Relaxed point defects in InGa7N8 (Cm)

Each is one defect in a periodic cell, named by the atoms that it adds and removes. Nearby atoms may have rearranged, and its site needn't be the most stable one. Unless it was free, the lattice is the bulk crystal's, which may come from another functional.

One interstitial N atom (Ga28In4N33, charge -3), loosely relaxed in r2SCAN:
65
Lattice="-5.2473 6.4548 5.5928 5.2473 6.4548 -5.5928 -5.2614 6.4548 -5.5981" pbc="T T T"
Ga -0.033 11.273 -8.402
N -0.753 9.663 -7.593
Ga -2.692 9.686 -7.469
N -0.67 12.921 -7.491
Ga -2.691 16.159 -7.47
Ga 2.609 9.677 -7.44
Ga -2.631 12.921 -7.443
N -3.225 9.648 -5.585
In -0.003 9.671 -5.62
N 2.11 9.717 -5.56
N -3.193 12.92 -5.588
Ga -0.064 12.919 -5.612
N -3.224 16.195 -5.585
N 2.051 6.465 -5.492
In -5.357 12.92 -5.488
Ga 0.079 6.467 -5.358
N -5.812 14.851 -4.751
N -5.813 10.992 -4.746
N -5.927 8.1 -4.605
Ga -2.596 8.054 -4.632
Ga 2.652 8.111 -4.607
Ga -2.692 11.301 -4.629
N -0.746 11.387 -4.643
Ga -2.691 14.54 -4.629
N -5.927 17.741 -4.606
N -0.669 8.024 -4.492
N -6.787 12.925 -3.641
Ga -5.398 11.43 -2.851
Ga -5.4 14.413 -2.856
N -3.315 4.831 -2.796
N 1.943 4.873 -2.753
Ga -5.281 8.115 -2.807
N -3.316 8.099 -2.796
N 1.942 8.063 -2.753
N -3.351 11.303 -2.781
Ga -0.07 11.325 -2.843
N -3.35 14.538 -2.782
Ga -0.028 4.844 -2.7
Ga -0.031 8.088 -2.703
N -5.998 9.726 -1.996
Ga -7.74 12.922 -1.965
N -0.793 12.921 -2.004
N -0.678 3.191 -1.885
Ga -2.714 6.466 -1.871
N -0.757 6.466 -1.924
N -0.679 9.741 -1.887
Ga -2.64 9.707 -1.848
Ga -2.759 12.92 -1.845
N -5.693 12.922 -1.513
Ga 0.055 3.099 -0.057
N -3.378 6.465 -0.067
Ga 0.056 9.835 -0.061
In -5.25 9.716 -0.023
N -3.137 9.669 0.033
N -8.359 12.922 -0.029
N -5.992 7.997 0.95
Ga -2.513 4.968 1.038
Ga -2.515 7.966 1.038
Ga -7.843 11.335 0.962
Ga -2.596 11.274 0.986
N -5.915 11.366 1.103
Ga -5.317 8.062 2.751
N -3.409 4.791 2.856
N -3.41 8.145 2.857
In -5.21 6.466 5.51

One interstitial N atom (Ga28In4N33, charge +2, atomic moments summing to 0.7 μB), loosely relaxed in r2SCAN:
65
Lattice="-5.2473 6.4548 5.5928 5.2473 6.4548 -5.5928 -5.2614 6.4548 -5.5981" pbc="T T T"
Ga 0.027 11.271 -8.332
N -0.74 9.666 -7.559
N -0.622 12.9 -7.454
Ga -2.681 9.63 -7.429
Ga -2.579 12.909 -7.449
Ga -2.68 16.188 -7.404
N -3.136 6.455 -5.595
N -3.301 9.664 -5.592
In 0.006 9.665 -5.601
N 2.12 9.681 -5.575
In -5.247 12.899 -5.608
N -3.134 12.902 -5.6
Ga -0.024 12.904 -5.57
Ga -5.243 16.097 -5.593
N -3.279 16.144 -5.562
N 2.319 6.464 -5.072
Ga -2.623 11.261 -4.703
Ga -2.615 14.536 -4.692
N -0.744 8.009 -4.572
Ga -2.693 8.092 -4.594
N -5.892 8.171 -4.568
N -5.962 11.201 -4.613
N -0.694 11.369 -4.605
N -5.954 14.598 -4.61
N -5.837 17.621 -4.565
Ga 2.756 8.38 -4.369
N -3.321 11.229 -2.859
Ga -0.017 4.859 -2.798
Ga -0.025 8.048 -2.781
Ga -5.297 11.265 -2.818
Ga -0.017 11.282 -2.809
Ga -5.296 14.534 -2.813
N -3.315 14.55 -2.83
N -3.279 4.811 -2.74
N 1.964 4.831 -2.746
Ga -5.237 8.073 -2.742
N -3.296 8.081 -2.746
N 1.949 8.096 -2.687
Ga -2.61 12.875 -2.263
N -0.716 6.448 -1.975
N -5.987 9.683 -1.966
N -0.739 12.901 -1.984
Ga -2.571 3.207 -1.857
N -0.618 3.223 -1.873
Ga -2.656 6.448 -1.863
Ga -2.572 9.683 -1.868
N -0.619 9.68 -1.86
Ga -7.942 12.906 -1.928
N -5.981 12.899 -1.94
N -3.633 12.987 -0.456
Ga -0.006 3.245 -0.005
N -3.283 6.452 0.004
In -5.234 9.696 -0.008
N -3.119 9.683 0.006
Ga -5.76 12.933 -0.044
In -0.021 12.899 -0.006
Ga -2.631 4.877 0.949
Ga -2.626 8.028 0.943
N -5.936 7.989 0.986
Ga -7.927 11.275 1.002
N -5.969 11.377 0.998
Ga -2.434 10.992 1.171
N -3.316 4.84 2.796
Ga -5.263 8.067 2.783
N -3.314 8.063 2.787

One interstitial N atom (Ga28In4N33, charge -2, atomic moments summing to 0.8 μB), loosely relaxed in r2SCAN:
65
Lattice="-5.2473 6.4548 5.5928 5.2473 6.4548 -5.5928 -5.2614 6.4548 -5.5981" pbc="T T T"
Ga -0.033 11.278 -8.398
N -0.755 9.665 -7.595
Ga -2.695 9.687 -7.467
N -0.65 12.919 -7.472
Ga -2.693 16.157 -7.468
Ga 2.614 9.679 -7.446
Ga -2.619 12.922 -7.444
N -3.245 9.654 -5.585
In -0.008 9.67 -5.623
N 2.103 9.706 -5.568
N -3.181 12.921 -5.59
Ga -0.03 12.922 -5.594
N -3.242 16.189 -5.585
N 2.016 6.467 -5.512
In -5.324 12.923 -5.521
Ga 0.045 6.465 -5.363
N -5.85 11.025 -4.757
N -5.85 14.821 -4.762
N -5.937 8.112 -4.602
Ga -2.614 8.06 -4.624
Ga 2.64 8.103 -4.611
Ga -2.675 11.302 -4.639
N -0.73 11.39 -4.646
Ga -2.675 14.539 -4.637
N -5.936 17.728 -4.603
N -0.685 8.022 -4.508
N -6.672 12.93 -3.506
Ga -5.361 11.383 -2.859
Ga -5.366 14.456 -2.861
N -3.315 4.838 -2.779
N 1.946 4.872 -2.757
Ga -5.282 8.106 -2.803
N -3.316 8.091 -2.781
N 1.945 8.063 -2.756
N -3.344 11.298 -2.794
Ga -0.07 11.325 -2.844
N -3.347 14.541 -2.792
Ga -0.026 4.846 -2.715
Ga -0.027 8.088 -2.719
N -6.001 9.72 -2.003
N -0.792 12.92 -2.004
N -0.673 3.194 -1.894
Ga -2.694 6.465 -1.854
N -0.745 6.467 -1.938
Ga -2.633 9.704 -1.856
N -0.673 9.739 -1.897
Ga -7.82 12.921 -1.929
Ga -2.758 12.919 -1.856
N -5.702 12.913 -1.553
Ga 0.033 3.113 -0.061
Ga 0.036 9.82 -0.067
N -3.306 6.47 0
In -5.257 9.719 -0.031
N -3.146 9.684 0.022
N -8.377 12.92 -0.015
N -5.978 7.999 0.949
Ga -2.531 4.913 1.038
Ga -2.531 8.028 1.038
Ga -7.859 11.327 0.971
Ga -2.607 11.284 0.981
N -5.931 11.365 1.089
N -3.397 4.805 2.845
Ga -5.318 8.062 2.751
N -3.399 8.13 2.847
In -5.232 6.465 5.523

One interstitial Ga atom (Ga29In4N32, charge +3), loosely relaxed in r2SCAN:
65
Lattice="-5.2473 6.4548 5.5928 5.2473 6.4548 -5.5928 -5.2614 6.4548 -5.5981" pbc="T T T"
Ga 0.057 11.389 -8.332
N -0.804 9.682 -7.64
Ga -2.62 12.927 -7.46
N -0.665 12.928 -7.452
Ga -2.679 16.137 -7.491
Ga -2.879 9.685 -7.241
N -3.167 6.455 -5.587
Ga -0.103 6.482 -5.58
N 1.89 6.575 -5.645
In -0.036 9.68 -5.604
N 2.074 9.68 -5.619
N -3.166 12.909 -5.587
Ga -0.104 12.88 -5.581
N -3.252 16.137 -5.6
N -3.369 9.682 -5.454
N -0.741 7.998 -4.599
N -5.987 8.135 -4.574
Ga -2.668 8.05 -4.577
Ga 2.593 8.112 -4.621
N -5.987 11.228 -4.574
Ga -2.668 11.313 -4.577
N -0.742 11.364 -4.599
Ga -2.623 14.523 -4.649
N -6.002 14.651 -4.571
N -6.003 17.622 -4.57
Ga -6.975 16.134 -3.766
N -3.283 4.822 -2.804
N 1.967 4.822 -2.801
Ga -0.049 4.853 -2.786
Ga -0.028 8.05 -2.811
Ga -5.286 8.096 -2.779
N 1.93 8.051 -2.785
Ga -5.286 11.267 -2.778
Ga -0.028 11.314 -2.81
N -3.282 14.541 -2.804
N -3.321 8.082 -2.733
N -3.321 11.282 -2.733
Ga -5.189 14.429 -2.74
N -0.734 6.46 -1.965
N -5.989 9.682 -1.959
N -0.734 12.904 -1.965
Ga -2.593 3.227 -1.874
Ga -2.672 6.44 -1.905
Ga -2.587 9.681 -1.854
N -0.634 9.682 -1.89
Ga -7.866 12.893 -1.866
N -5.912 12.891 -1.859
Ga -2.671 12.923 -1.902
N -0.62 3.227 -1.845
N -3.358 6.331 -0.054
Ga 0.089 9.682 -0.113
In -0.011 0.015 -0.008
In -0.011 6.439 -0.008
In -5.266 9.682 -0.003
Ga -0.097 3.227 0.069
N -3.09 9.682 0.101
Ga -2.809 7.831 0.857
Ga -7.871 11.296 0.944
Ga -2.805 11.53 0.858
Ga -2.655 4.794 0.971
N -5.93 7.974 1
N -5.931 11.389 1.001
N -3.317 4.859 2.808
Ga -5.297 8.057 2.806
N -3.278 8.089 2.79

One interstitial Ga atom (Ga29In4N32, charge +1), loosely relaxed in r2SCAN:
65
Lattice="-5.2473 6.4548 5.5928 5.2473 6.4548 -5.5928 -5.2614 6.4548 -5.5981" pbc="T T T"
Ga -0.004 11.269 -8.285
N -0.756 9.665 -7.548
Ga -2.617 12.911 -7.461
Ga -2.694 16.112 -7.493
Ga -2.688 9.681 -7.443
N -0.657 12.907 -7.447
In 0.005 9.597 -5.6
N 2.115 9.642 -5.588
Ga -5.269 9.693 -5.578
N -3.302 9.708 -5.575
N -3.155 12.894 -5.597
Ga -0.031 12.882 -5.574
N -3.309 16.078 -5.627
Ga -2.623 11.298 -4.656
Ga -2.646 14.51 -4.67
N -0.801 7.975 -4.568
Ga -2.746 8.126 -4.585
Ga 2.723 8.09 -4.609
N -5.842 8.184 -4.559
N -5.965 11.202 -4.619
N -0.695 11.333 -4.628
N -5.96 14.6 -4.622
N -5.739 17.593 -4.543
Ga 0.013 11.246 -2.852
Ga -0.044 4.845 -2.784
N 1.953 4.852 -2.778
Ga -0.021 8.012 -2.814
N 1.944 8.031 -2.812
Ga -5.266 8.076 -2.75
Ga -5.366 11.287 -2.817
Ga -5.306 14.542 -2.814
N -3.303 14.554 -2.808
N -3.337 4.823 -2.681
N -3.315 8.082 -2.729
N -3.293 11.334 -2.738
N -0.517 12.909 -2.069
Ga -2.396 13.03 -2.056
N -0.73 6.445 -1.963
N -6.006 9.67 -1.973
Ga -8.023 12.916 -2.001
N -6.084 12.953 -2.006
Ga -2.583 3.226 -1.851
Ga -2.562 9.659 -1.874
N -0.621 9.663 -1.887
N -0.625 3.211 -1.844
Ga -2.668 6.45 -1.85
Ga -4.034 11.9 -0.623
In -0.002 6.442 -0.007
N -3.289 6.455 0.024
Ga 0.004 9.619 -0.021
In -5.334 9.668 0.022
N -3.123 9.738 0.011
Ga -6.098 12.827 0.008
N -8.319 12.891 -0.013
N -2.558 12.89 -0.026
In -0.06 12.907 -0.013
Ga -2.635 4.822 0.933
Ga -2.624 8.065 0.947
N -5.963 7.948 0.988
Ga -8.093 11.186 1.039
N -6.19 11.245 1.135
Ga -2.369 11.204 1.117
N -3.306 4.797 2.766
Ga -5.227 8.118 2.751
N -3.312 8.124 2.769

One interstitial Ga atom (Ga29In4N32, charge +2, atomic moments summing to 0.8 μB), loosely relaxed in r2SCAN:
65
Lattice="-5.2473 6.4548 5.5928 5.2473 6.4548 -5.5928 -5.2614 6.4548 -5.5981" pbc="T T T"
Ga 0.09 11.411 -8.31
N -0.719 9.682 -7.588
Ga -2.637 12.94 -7.451
Ga -2.68 16.136 -7.51
Ga -2.89 9.682 -7.37
N -0.666 12.939 -7.445
N -3.164 6.445 -5.584
Ga -0.09 6.467 -5.57
N 1.906 6.516 -5.61
In -0.025 9.681 -5.58
N 2.083 9.682 -5.594
N -3.164 12.918 -5.584
Ga -0.09 12.896 -5.57
N -3.229 16.136 -5.603
N -3.341 9.682 -5.526
N -0.736 7.989 -4.601
N -5.984 8.14 -4.584
Ga -2.666 8.054 -4.616
Ga 2.595 8.092 -4.624
N -5.983 11.223 -4.584
Ga -2.666 11.309 -4.615
N -0.736 11.375 -4.601
Ga -2.632 14.514 -4.636
N -5.923 14.622 -4.584
N -5.923 17.651 -4.584
Ga -6.749 16.137 -3.769
N -3.261 4.835 -2.777
Ga -0.092 4.871 -2.768
Ga -0.032 8.048 -2.814
Ga -5.287 8.1 -2.793
N -3.33 8.082 -2.778
N 1.926 8.062 -2.786
Ga -5.287 11.263 -2.792
N -3.33 11.281 -2.778
Ga -0.032 11.315 -2.814
N -3.261 14.529 -2.777
N 1.875 4.909 -2.741
Ga -5.158 14.407 -2.717
N -0.764 6.485 -1.958
N -6.004 9.682 -1.985
N -0.764 12.878 -1.958
Ga -2.682 6.479 -1.879
Ga -2.62 9.682 -1.885
N -0.647 9.682 -1.903
Ga -7.884 12.878 -1.859
N -5.913 12.879 -1.853
Ga -2.682 12.884 -1.879
Ga -2.601 3.227 -1.848
N -0.641 3.227 -1.841
Ga 0.125 9.682 -0.153
In -0.009 0.024 -0.019
N -3.341 6.393 -0.018
In -0.009 6.43 -0.019
In -5.308 9.682 -0.02
N -3.168 9.682 -0.012
Ga -0.076 3.227 0.055
Ga -2.855 7.943 0.93
Ga -2.855 11.421 0.93
Ga -2.653 4.817 0.969
N -5.948 7.978 1.008
Ga -7.879 11.304 0.957
N -5.948 11.385 1.008
N -3.322 4.847 2.806
Ga -5.339 8.037 2.824
N -3.373 7.999 2.852

One interstitial In atom (Ga28In5N32, charge +3), loosely relaxed in r2SCAN:
65
Lattice="-5.2473 6.4548 5.5928 5.2473 6.4548 -5.5928 -5.2614 6.4548 -5.5981" pbc="T T T"
Ga -0.162 11.418 -8.224
N -0.724 9.682 -7.56
Ga -2.661 16.135 -7.494
Ga -2.692 9.68 -7.433
Ga -2.647 12.962 -7.44
N -0.683 12.995 -7.392
Ga 0.027 6.49 -5.555
N 1.986 6.497 -5.595
Ga -5.281 9.683 -5.552
N -3.292 9.683 -5.57
In -0.005 9.68 -5.558
N 2.101 9.682 -5.574
N -3.155 12.919 -5.587
N -2.791 16.135 -5.542
Ga -2.644 8.068 -4.664
Ga -2.643 11.297 -4.662
N -0.716 7.973 -4.608
N -5.956 8.141 -4.606
Ga 2.629 8.092 -4.62
N -5.956 11.225 -4.605
N -0.715 11.388 -4.609
Ga -2.38 14.371 -4.644
N -6.011 14.617 -4.551
N -6.007 17.655 -4.554
In -4.345 16.133 -4.22
N -3.336 4.787 -2.826
N -3.352 8.024 -2.831
Ga -0.042 8.04 -2.814
Ga -5.298 8.088 -2.82
N 1.921 8.072 -2.779
Ga -5.299 11.276 -2.82
N -3.352 11.336 -2.829
Ga -0.041 11.322 -2.816
N -3.337 14.574 -2.824
Ga 0.014 4.856 -2.707
N 1.967 4.867 -2.712
Ga -5.408 14.401 -2.634
Ga -2.773 9.679 -2.083
N -0.75 6.461 -1.96
N -5.95 9.682 -2.002
N -0.772 9.682 -2.013
N -0.75 12.9 -1.96
Ga -2.677 6.463 -1.872
Ga -7.891 12.861 -1.851
Ga -2.677 12.897 -1.874
Ga -2.549 3.228 -1.79
N -0.616 3.227 -1.836
N -5.928 12.825 -1.8
Ga -1.083 9.678 -0.182
Ga -5.226 6.42 0.04
N -3.266 6.411 -0.002
In -0.01 6.471 -0.002
In -5.304 9.677 -0.026
N -3.062 9.681 -0.026
N -8.399 12.899 0.004
In -0.006 12.897 -0.003
Ga -7.622 11.446 0.947
Ga -2.618 4.819 0.974
Ga -2.778 7.972 1.033
N -5.742 11.413 1.049
Ga -2.776 11.388 1.033
N -5.747 7.948 1.051
N -3.325 4.837 2.815
N -3.283 8.043 2.879
Ga -5.236 8.052 2.886

One interstitial In atom (Ga28In5N32, charge +1), loosely relaxed in r2SCAN:
65
Lattice="-5.2473 6.4548 5.5928 5.2473 6.4548 -5.5928 -5.2614 6.4548 -5.5981" pbc="T T T"
Ga -0.042 11.324 -8.433
N -0.774 9.822 -7.515
Ga -2.66 12.927 -7.491
N -0.654 12.954 -7.497
Ga -2.721 16.189 -7.493
Ga -2.666 9.809 -7.403
N -3.398 12.77 -5.76
N -3.468 16.369 -5.708
N -3.188 6.51 -5.568
N -3.326 9.696 -5.559
In -0.014 9.741 -5.585
Ga -0.062 6.48 -5.542
N 1.921 6.484 -5.511
Ga -5.305 9.727 -5.536
N 2.084 9.733 -5.533
Ga -2.799 11.314 -4.673
N -0.724 8.044 -4.608
Ga -2.661 8.111 -4.636
Ga 2.585 8.106 -4.616
N -5.991 8.187 -4.613
N -0.735 11.537 -4.594
In -3.13 14.632 -4.613
N -5.976 14.663 -4.57
N -6.014 17.739 -4.61
N -5.955 11.214 -4.531
Ga -1.255 13.359 -3.957
N -3.33 4.844 -2.813
Ga -0.028 4.901 -2.809
N 1.917 4.87 -2.814
Ga -5.308 8.133 -2.819
N -3.347 8.125 -2.801
Ga -0.02 8.097 -2.817
N 1.933 8.103 -2.778
N -3.329 11.344 -2.775
Ga 0.011 11.291 -2.753
Ga -5.293 11.314 -2.749
Ga -5.464 14.597 -2.688
N -3.557 14.629 -2.465
N -0.747 6.506 -2.07
Ga -2.645 6.481 -2.004
N -6.03 9.699 -1.953
N -0.762 13.002 -2.032
Ga -2.645 9.724 -1.897
N -0.686 9.712 -1.912
Ga -2.649 3.28 -1.813
N -0.652 3.299 -1.828
Ga -7.843 12.914 -1.805
N -5.917 12.901 -1.813
Ga -2.828 12.976 -1.781
Ga -4.956 6.403 -0.233
N -3.055 6.382 -0.101
In -0.235 6.457 -0.051
In -0.03 0.044 -0.007
In -5.272 9.696 -0.007
N -3.125 9.751 -0.046
Ga -0.191 9.764 -0.019
Ga -7.926 11.352 0.941
Ga -2.6 4.835 0.998
N -4.983 7.918 1.04
Ga -2.79 8.1 0.971
Ga -2.675 11.319 0.959
N -5.992 11.379 0.995
N -3.317 4.925 2.805
N -3.102 8.124 2.967
Ga -4.982 8.251 3.006

One interstitial In atom (Ga28In5N32, charge +2, atomic moments summing to 0.8 μB), loosely relaxed in r2SCAN:
65
Lattice="-5.2473 6.4548 5.5928 5.2473 6.4548 -5.5928 -5.2614 6.4548 -5.5981" pbc="T T T"
Ga -0.034 11.322 -8.412
Ga -2.69 9.754 -7.471
N -0.779 9.774 -7.545
Ga -2.614 12.93 -7.508
N -0.638 12.955 -7.497
N -3.19 12.835 -5.679
N -3.415 16.415 -5.718
In -5.275 6.507 -5.576
N -3.171 6.538 -5.604
N -3.35 9.65 -5.615
In -0.003 9.702 -5.615
Ga -0.077 6.496 -5.542
N 1.912 6.493 -5.503
N 2.095 9.758 -5.545
Ga -2.839 11.186 -4.688
In -2.932 14.751 -4.656
N -0.722 8.041 -4.587
Ga -2.653 8.101 -4.629
Ga 2.587 8.127 -4.606
N -5.995 8.194 -4.603
N -5.948 11.248 -4.582
N -0.672 11.438 -4.584
N -5.908 14.665 -4.589
N -6.005 17.734 -4.599
Ga -1.479 12.958 -3.779
N -3.321 4.878 -2.798
Ga -0.033 4.908 -2.798
N 1.92 4.882 -2.794
Ga -5.286 8.135 -2.817
N -3.328 8.123 -2.795
Ga -0.024 8.084 -2.797
N 1.934 8.103 -2.765
Ga -5.32 11.321 -2.774
N -3.352 11.288 -2.756
Ga 0.093 11.233 -2.725
Ga -5.366 14.599 -2.73
N -3.431 14.652 -2.555
N -0.745 6.499 -1.999
N -6.011 9.707 -1.966
N -0.715 12.949 -1.987
N -0.648 3.29 -1.851
Ga -2.665 6.505 -1.924
Ga -7.933 9.743 -1.924
Ga -2.628 9.7 -1.872
N -0.667 9.7 -1.875
Ga -7.848 12.958 -1.853
Ga -2.62 3.326 -1.81
N -5.9 12.943 -1.84
Ga -2.854 12.96 -1.74
Ga -5.097 6.492 -0.155
Ga -0.078 3.257 0.029
N -3.19 6.501 -0.022
In -0.059 6.48 -0.035
In -5.247 9.749 -0.028
N -3.139 9.717 -0.002
Ga -0.127 9.781 -0.006
Ga -2.612 4.896 0.966
N -5.772 7.979 1.015
Ga -2.605 8.125 0.955
Ga -2.665 11.327 0.978
Ga -7.908 11.416 0.95
N -5.979 11.406 1.003
N -3.262 4.924 2.796
N -3.224 8.111 2.82
Ga -5.121 8.211 2.881

N in place of one Ga atom (Ga27In4N33, charge +2), loosely relaxed in r2SCAN:
64
Lattice="-5.2473 6.4548 5.5928 5.2473 6.4548 -5.5928 -5.2614 6.4548 -5.5981" pbc="T T T"
Ga -0.064 11.254 -8.347
N -0.735 9.611 -7.554
Ga 2.648 9.644 -7.457
Ga -2.67 9.682 -7.511
Ga -2.742 16.069 -7.509
N -0.662 12.729 -7.362
Ga -2.539 12.854 -7.444
N -3.15 6.457 -5.594
Ga -0.022 6.455 -5.564
N -3.27 9.732 -5.615
In -0.007 9.698 -5.591
N 2.147 9.661 -5.567
N -3.17 12.91 -5.592
Ga -0.06 12.873 -5.587
N -3.249 16.129 -5.62
In -5.249 6.495 -5.478
N 2.009 6.494 -5.545
Ga -2.675 8.1 -4.739
N -0.752 7.984 -4.589
N -5.939 11.246 -4.618
Ga -2.589 11.334 -4.64
Ga -2.634 14.508 -4.64
N -5.944 14.615 -4.601
N -5.958 17.668 -4.583
Ga 2.581 8.089 -4.541
N -0.668 11.37 -4.512
N -5.763 8.297 -4.271
N -5.109 8.653 -3.129
N -3.783 8.376 -2.966
Ga -0.035 4.834 -2.851
Ga -5.197 11.4 -2.873
N -3.321 4.775 -2.815
N 1.915 4.843 -2.793
Ga -0.072 8.047 -2.798
N -3.276 11.349 -2.785
Ga -5.262 14.52 -2.802
N -3.298 14.532 -2.79
N 1.909 8.006 -2.75
Ga -0.012 11.316 -2.73
N -5.776 9.471 -2.258
N -0.832 6.442 -2.027
N -0.631 3.214 -1.856
N -0.675 9.661 -1.856
Ga -7.855 12.899 -1.872
N -5.879 12.873 -1.855
N -0.697 12.941 -1.87
Ga -2.746 6.273 -1.792
Ga -2.631 9.787 -1.841
Ga -2.644 12.959 -1.839
Ga 0.052 3.362 -0.054
In -0.005 6.504 -0.077
In -5.243 9.591 -0.096
N -3.292 6.452 0.031
N -3.145 9.685 -0.006
Ga -0.023 9.691 0.023
Ga -7.87 11.285 0.935
N -5.928 11.319 0.911
Ga -2.624 4.835 0.976
N -5.945 7.968 1
Ga -2.618 8.071 0.959
Ga -2.637 11.298 0.976
N -3.262 4.821 2.829
Ga -5.245 8.041 2.8
N -3.286 8.038 2.804

N in place of one Ga atom (Ga27In4N33, charge -2), loosely relaxed in r2SCAN:
64
Lattice="-5.2473 6.4548 5.5928 5.2473 6.4548 -5.5928 -5.2614 6.4548 -5.5981" pbc="T T T"
Ga -0.015 11.217 -8.361
N -0.725 9.562 -7.594
Ga -2.658 9.695 -7.482
Ga -2.521 12.908 -7.466
Ga -2.775 16.117 -7.5
N -0.733 12.444 -7.189
N -3.136 6.474 -5.58
N 1.987 6.463 -5.572
Ga -5.242 9.716 -5.553
N -3.24 9.718 -5.587
N 2.078 9.72 -5.602
In -0.051 9.767 -5.623
N -3.151 12.94 -5.586
N -3.262 16.144 -5.582
Ga -5.258 16.168 -5.552
Ga -0.01 12.867 -5.537
In -5.26 6.632 -5.39
N -0.627 7.986 -4.659
Ga -2.586 8.091 -4.613
Ga 2.502 8.108 -4.596
N -5.931 11.273 -4.634
Ga -2.603 11.34 -4.628
Ga -2.613 14.526 -4.635
N -5.933 14.618 -4.61
N -5.934 17.704 -4.587
N -0.679 11.388 -4.446
N -6.079 8.354 -4.334
N -5.8 8.33 -2.933
N -3.289 4.81 -2.805
Ga -0.002 4.82 -2.846
N 1.949 4.844 -2.805
Ga -0.102 8.039 -2.801
N 1.867 8.026 -2.756
N -3.004 8.106 -2.794
Ga -5.243 11.254 -2.84
N -3.278 11.302 -2.772
Ga -5.25 14.469 -2.811
N -3.277 14.527 -2.778
Ga -0.002 11.346 -2.681
N -6.087 9.568 -2.242
N -0.736 6.39 -2.018
Ga -2.59 3.236 -1.864
N -0.622 3.222 -1.853
Ga -2.719 6.484 -1.905
Ga -2.559 9.67 -1.887
Ga -7.853 12.918 -1.857
N -5.879 12.855 -1.883
N -0.575 9.699 -1.812
Ga -2.642 12.915 -1.849
N -0.692 12.96 -1.835
In -5.254 9.592 -0.227
In 0.014 6.488 -0.08
N -3.26 6.465 0.018
N -3.134 9.686 -0.014
Ga -5.252 12.888 -0.008
Ga -7.855 11.304 0.948
N -5.907 11.303 0.908
Ga -2.613 4.86 0.959
N -5.917 7.992 0.996
Ga -2.617 8.078 0.952
Ga -2.622 11.291 0.956
N -3.294 4.88 2.815
Ga -5.25 8.06 2.814
N -3.288 8.056 2.809

N in place of one Ga atom (Ga27In4N33, charge -4), loosely relaxed in r2SCAN:
64
Lattice="-5.2473 6.4548 5.5928 5.2473 6.4548 -5.5928 -5.2614 6.4548 -5.5981" pbc="T T T"
Ga -0.696 11.445 -8.362
N -0.842 9.669 -7.527
Ga -2.691 16.115 -7.481
Ga -2.789 9.612 -7.318
In -5.101 12.895 -5.763
In -5.205 6.515 -5.624
N -3.098 6.47 -5.585
Ga -0.003 6.481 -5.592
In 0.043 9.706 -5.618
N 2.142 9.713 -5.577
Ga -5.206 16.131 -5.589
N -3.228 16.144 -5.588
Ga -5.298 9.69 -5.525
Ga -0.035 12.928 -5.51
N -3.312 9.628 -5.434
N -3.096 12.931 -5.378
N -5.843 17.684 -4.739
N -0.685 7.999 -4.625
N -5.968 8.146 -4.555
Ga -2.601 8.054 -4.572
N -5.92 11.258 -4.602
Ga -2.636 11.313 -4.614
N -0.678 11.365 -4.556
Ga -2.621 14.534 -4.614
N -5.896 14.598 -4.628
Ga 2.587 8.025 -4.546
N 2.674 5.37 -3.079
N 1.81 8.305 -2.885
N -3.235 4.777 -2.81
Ga -5.269 8.103 -2.758
Ga -0.032 8.053 -2.79
N -3.284 8.154 -2.781
Ga -5.241 11.316 -2.81
Ga 0.017 11.306 -2.767
Ga -5.269 14.602 -2.817
N -3.314 14.603 -2.763
Ga -0.145 4.886 -2.721
N -3.285 11.283 -2.728
N 1.654 4.722 -2.285
N -0.902 6.519 -1.969
N -5.977 9.728 -1.97
N -0.722 12.93 -1.988
Ga -2.614 3.271 -1.851
Ga -2.572 9.683 -1.859
Ga -7.815 12.916 -1.858
N -5.86 12.941 -1.886
Ga -2.677 12.967 -1.94
N -0.66 3.182 -1.79
Ga -2.987 6.424 -1.839
N -5.27 6.482 -1.797
N -0.632 9.708 -1.846
N -3.284 12.977 -0.109
In -5.238 9.712 -0.002
N -3.127 9.664 0.001
N -3.257 6.474 0.15
Ga -2.537 11.352 0.747
Ga -2.597 4.861 0.995
N -5.915 8.036 1.041
Ga -2.564 8.072 0.991
Ga -7.885 11.297 1
N -5.914 11.418 0.989
N -3.285 8.028 2.844
Ga -5.243 8.09 2.826
N -3.268 4.899 2.858

N in place of one Ga atom (Ga27In4N33, charge +3, atomic moments summing to 0.7 μB), loosely relaxed in r2SCAN:
64
Lattice="-5.2473 6.4548 5.5928 5.2473 6.4548 -5.5928 -5.2614 6.4548 -5.5981" pbc="T T T"
Ga -0.019 11.191 -8.408
N -0.741 9.639 -7.54
Ga -2.683 9.672 -7.503
Ga -2.66 12.875 -7.46
Ga -2.725 16.085 -7.515
N -0.726 12.638 -7.313
N -3.151 6.455 -5.597
Ga -0.016 6.462 -5.56
N -3.278 9.725 -5.607
In 0.004 9.672 -5.579
N 2.15 9.667 -5.57
N -3.164 12.908 -5.595
N -3.242 16.132 -5.627
In -5.244 6.49 -5.522
N 2.014 6.496 -5.549
Ga -0.016 12.897 -5.507
Ga -2.677 8.092 -4.735
N -0.756 7.979 -4.579
Ga 2.594 8.093 -4.556
N -5.946 11.24 -4.604
Ga -2.606 11.324 -4.638
Ga -2.639 14.516 -4.64
N -5.936 14.627 -4.6
N -5.95 17.674 -4.6
N -0.675 11.37 -4.549
N -5.777 8.274 -4.263
N -5.126 8.618 -3.108
N -3.79 8.338 -2.944
Ga -5.201 11.403 -2.865
N -3.311 4.793 -2.815
Ga -0.035 4.834 -2.84
N 1.924 4.838 -2.796
N 1.918 8.021 -2.76
Ga -0.063 8.053 -2.797
N -3.282 11.343 -2.788
Ga -5.262 14.526 -2.801
N -3.301 14.539 -2.793
Ga -0.012 11.316 -2.745
N -5.79 9.453 -2.24
N -0.808 6.447 -2.012
Ga -2.594 3.19 -1.863
N -0.631 3.214 -1.854
N -0.675 9.666 -1.872
Ga -7.853 12.907 -1.873
N -5.878 12.887 -1.85
N -0.702 12.939 -1.9
Ga -2.709 6.288 -1.797
Ga -2.63 9.786 -1.843
Ga -2.648 12.958 -1.848
In -0.011 6.498 -0.05
In -5.232 9.62 -0.076
Ga 0.043 3.362 -0.045
N -3.285 6.467 0.022
N -3.14 9.689 -0.008
Ga -0.011 9.689 0.001
Ga -7.863 11.29 0.925
N -5.924 11.332 0.925
Ga -2.626 4.838 0.975
N -5.948 7.986 0.993
Ga -2.609 8.089 0.964
Ga -2.632 11.3 0.963
N -3.266 4.83 2.822
N -3.288 8.039 2.8
Ga -5.246 8.052 2.797
